Relaxed structures: Pm-3m Ba3SnO(111) on P63/mmc BN(0001)

1 cell of Ba3SnO(111) on 9 of BN(0001), with [01-1] along [11-20]; the film is strained by −2.4% and −2.4% in the plane and +1.6% along its normal. The learned potential PET-MAD placed the film on the substrate, for up to three pairs of terminations. DFT then relaxed up to 6 Å on each side of the interface, with the rest of the substrate held and the rest of the film rigid, and the same atoms of each slab alone.

The interface (54 B, 12 Ba, 54 N, 4 O and 4 Sn atoms), relaxed in r2SCAN+rVV10:
128
Lattice="7.5069 0 0 -3.7534 6.5011 0 0 0 43.2" pbc="T T F"
N 1.268 0.723 6.896
N 3.77 0.723 6.896
N 6.272 0.723 6.896
B 0.017 1.445 6.896
B 2.519 1.445 6.896
B 5.021 1.445 6.896
N 0.016 2.89 6.896
N 2.519 2.89 6.896
N 5.021 2.89 6.896
B -1.234 3.612 6.896
B 1.268 3.612 6.896
B 3.77 3.612 6.896
N -1.235 5.057 6.896
N 1.268 5.057 6.896
N 3.77 5.057 6.896
B -2.486 5.779 6.896
B 0.017 5.779 6.896
B 2.519 5.779 6.896
B 1.242 0.713 10.219
B 3.744 0.713 10.219
B 6.246 0.713 10.219
N -0.01 1.436 10.219
N 2.493 1.436 10.219
N 4.995 1.436 10.219
B -0.01 2.88 10.219
B 2.493 2.88 10.219
B 4.995 2.88 10.219
N -1.261 3.603 10.219
N 1.241 3.603 10.219
N 3.744 3.603 10.219
B -1.261 5.047 10.219
B 1.242 5.047 10.219
B 3.744 5.047 10.219
N -2.512 5.77 10.219
N -0.01 5.77 10.219
N 2.492 5.77 10.219
N 1.251 0.722 13.588
N 3.753 0.722 13.588
N 6.256 0.722 13.588
B 0 1.445 13.588
B 2.502 1.445 13.588
B 5.005 1.445 13.588
N 0 2.889 13.588
N 2.502 2.889 13.588
N 5.005 2.889 13.588
B -1.251 3.612 13.588
B 1.251 3.612 13.588
B 3.753 3.612 13.588
N -1.251 5.056 13.588
N 1.251 5.056 13.588
N 3.753 5.056 13.588
B -2.502 5.779 13.588
B 0 5.779 13.588
B 2.502 5.779 13.588
B 1.251 0.722 16.823
B 3.753 0.722 16.823
B 6.256 0.722 16.823
N 0 1.445 16.823
N 2.502 1.445 16.823
N 5.005 1.445 16.823
B 0 2.889 16.823
B 2.502 2.889 16.823
B 5.005 2.889 16.823
N -1.251 3.612 16.823
N 1.251 3.612 16.823
N 3.753 3.612 16.823
B -1.251 5.056 16.823
B 1.251 5.056 16.823
B 3.753 5.056 16.823
N -2.502 5.779 16.823
N 0 5.779 16.823
N 2.502 5.779 16.823
N 1.251 0.724 20.134
N 3.753 0.724 20.142
N 6.255 0.723 20.142
B 0 1.446 20.14
B 2.502 1.446 20.14
B 5.004 1.448 20.143
N 0 2.89 20.142
N 2.502 2.891 20.142
N 5.004 2.891 20.137
B -1.253 3.612 20.143
B 1.25 3.612 20.139
B 3.754 3.612 20.143
N -1.251 5.058 20.143
N 1.251 5.058 20.143
N 3.753 5.058 20.142
B -2.503 5.78 20.139
B -0.001 5.781 20.14
B 2.502 5.78 20.139
B 1.238 0.724 23.382
B 3.748 0.734 23.418
B 6.235 0.734 23.408
N -0.016 1.446 23.379
N 2.491 1.448 23.377
B -0.027 2.892 23.416
B 2.501 2.892 23.396
N 1.237 3.614 23.421
B -1.27 5.046 23.402
B 3.744 5.046 23.411
B 1.237 5.057 23.399
N -2.515 5.778 23.378
N -0.013 5.779 23.423
N 2.488 5.779 23.422
N 4.992 1.423 23.547
N -1.246 3.625 23.542
N 3.72 3.623 23.53
B 4.989 2.893 24.002
O 4.979 2.902 25.503
Ba 5.172 0.675 26.519
Ba 2.936 3.857 26.468
Ba -0.692 4.193 26.499
Sn 1.226 0.73 27.148
O 1.228 5.063 28.221
Ba 1.16 2.913 29.835
Ba 3.129 6.063 29.838
Ba -0.594 6.195 29.843
Sn 4.986 2.89 30
O 1.23 0.728 31.519
Ba -0.642 1.803 33.053
Ba 3.106 1.804 33.052
Ba -2.524 5.074 33.062
Sn 1.231 5.06 33.287
O 4.983 2.888 34.9
Sn 1.238 0.727 36.137
Ba 4.992 0.727 36.217
Ba -0.641 3.971 36.204
Ba 3.111 3.969 36.213

The strained slab of Pm-3m Ba3SnO(111) alone (12 Ba, 4 O and 4 Sn atoms), relaxed in r2SCAN+rVV10:
20
Lattice="7.5069 0 0 -3.7534 6.5011 0 0 0 24" pbc="T T F"
O 4.862 3.22 6.785
Ba 2.902 4.314 7.119
Ba -0.696 4.338 7.31
Sn 1.165 0.889 7.941
Ba 4.916 1.143 7.964
O 1.183 5.145 9.28
Ba 1.196 2.953 10.715
Ba 3.133 6.09 10.773
Ba -0.687 6.12 10.857
Sn 4.969 2.899 11.137
O 1.193 0.74 12.51
Ba -0.679 1.815 14.044
Ba 3.069 1.816 14.043
Ba -2.561 5.086 14.053
Sn 1.194 5.073 14.278
O 4.947 2.9 15.891
Sn 1.201 0.739 17.128
Ba 4.956 0.739 17.208
Ba -0.678 3.983 17.195
Ba 3.075 3.982 17.204

The interface (54 B, 12 Ba, 54 N, 4 O and 4 Sn atoms), relaxed in r2SCAN+rVV10:
128
Lattice="7.5069 0 0 -3.7534 6.5011 0 0 0 44.8" pbc="T T F"
N 1.268 0.723 7.238
N 3.77 0.723 7.238
N 6.272 0.723 7.238
B 0.017 1.445 7.239
B 2.519 1.445 7.239
B 5.021 1.445 7.239
N 0.016 2.89 7.238
N 2.519 2.89 7.238
N 5.021 2.89 7.238
B -1.234 3.612 7.239
B 1.268 3.612 7.239
B 3.77 3.612 7.239
N -1.235 5.057 7.238
N 1.268 5.057 7.238
N 3.77 5.057 7.238
B -2.486 5.779 7.239
B 0.017 5.779 7.239
B 2.519 5.779 7.239
B 1.242 0.713 10.562
B 3.744 0.713 10.562
B 6.246 0.713 10.562
N -0.01 1.436 10.562
N 2.493 1.436 10.562
N 4.995 1.436 10.562
B -0.01 2.88 10.562
B 2.493 2.88 10.562
B 4.995 2.88 10.562
N -1.261 3.603 10.562
N 1.241 3.603 10.562
N 3.744 3.603 10.562
B -1.261 5.047 10.562
B 1.242 5.047 10.562
B 3.744 5.047 10.562
N -2.512 5.77 10.562
N -0.01 5.77 10.562
N 2.492 5.77 10.562
N 1.251 0.722 13.93
N 3.753 0.722 13.93
N 6.256 0.722 13.93
B 0 1.445 13.93
B 2.502 1.445 13.93
B 5.005 1.445 13.93
N 0 2.889 13.93
N 2.502 2.889 13.93
N 5.005 2.889 13.93
B -1.251 3.612 13.93
B 1.251 3.612 13.93
B 3.753 3.612 13.93
N -1.251 5.056 13.93
N 1.251 5.056 13.93
N 3.753 5.056 13.93
B -2.502 5.779 13.93
B 0 5.779 13.93
B 2.502 5.779 13.93
B 1.251 0.722 17.166
B 3.753 0.722 17.166
B 6.256 0.722 17.166
N 0 1.445 17.166
N 2.502 1.445 17.166
N 5.005 1.445 17.166
B 0 2.889 17.166
B 2.502 2.889 17.166
B 5.005 2.889 17.166
N -1.251 3.612 17.166
N 1.251 3.612 17.166
N 3.753 3.612 17.166
B -1.251 5.056 17.166
B 1.251 5.056 17.166
B 3.753 5.056 17.166
N -2.502 5.779 17.166
N 0 5.779 17.166
N 2.502 5.779 17.166
N 1.25 0.725 20.468
N 3.752 0.725 20.462
N 6.255 0.725 20.462
B -0.002 1.447 20.466
B 2.502 1.447 20.465
B 5.003 1.447 20.466
N -0.001 2.892 20.47
N 2.501 2.892 20.469
N 5.004 2.892 20.46
B -1.253 3.614 20.465
B 1.25 3.614 20.469
B 3.753 3.614 20.465
N -1.252 5.059 20.468
N 1.25 5.059 20.473
N 3.752 5.059 20.467
B -2.503 5.782 20.466
B -0.001 5.782 20.466
B 2.501 5.782 20.466
N 4.977 1.453 23.673
N -1.277 3.622 23.743
N 3.725 3.622 23.745
B -1.278 5.062 23.73
B 3.725 5.062 23.731
N -2.53 5.786 23.737
B 1.224 0.731 23.752
B 3.735 0.738 23.777
B 6.219 0.737 23.779
N -0.026 1.453 23.778
N 2.472 1.453 23.772
B -0.034 2.895 23.782
B 2.481 2.895 23.782
B 4.977 2.889 23.762
N 1.224 3.62 23.849
B 1.224 5.07 23.797
N -0.029 5.786 23.786
N 2.476 5.786 23.786
Ba 1.183 1.699 27.125
Ba 3.115 4.943 27.13
Ba -0.673 4.99 27.129
Sn 4.957 1.717 27.314
O -2.55 6.056 28.47
Sn 1.205 3.889 29.985
Ba 6.812 0.64 30.337
Ba 3.083 0.656 30.341
Ba 4.967 3.886 30.346
O 4.954 1.729 31.859
Sn -2.551 6.06 33.359
Ba -0.658 2.812 33.508
Ba 3.068 2.821 33.507
Ba 1.196 6.055 33.512
O 1.203 3.896 34.993
Sn 4.966 1.732 36.423
Ba 1.234 1.778 36.884
Ba -0.645 4.95 36.881
Ba 3.048 4.984 36.853
O -2.542 6.072 37.569

The strained slab of Pm-3m Ba3SnO(111) alone (12 Ba, 4 O and 4 Sn atoms), relaxed in r2SCAN+rVV10:
20
Lattice="7.5069 0 0 -3.7534 6.5011 0 0 0 24" pbc="T T F"
Ba 1.182 1.741 6.786
Ba -0.7 5.021 6.782
Ba 3.084 5.014 6.783
Sn 4.935 1.762 6.865
O -2.566 6.094 8.127
Sn 1.19 3.926 9.638
Ba 3.077 0.688 9.976
Ba 6.802 0.683 9.982
Ba 4.944 3.918 9.981
O 4.938 1.766 11.489
Sn -2.567 6.097 12.989
Ba -0.675 2.849 13.139
Ba 3.052 2.858 13.137
Ba 1.179 6.092 13.143
O 1.187 3.933 14.623
Sn 4.95 1.769 16.053
Ba 1.218 1.815 16.514
Ba -0.662 4.987 16.512
Ba 3.032 5.021 16.483
O -2.558 6.109 17.199
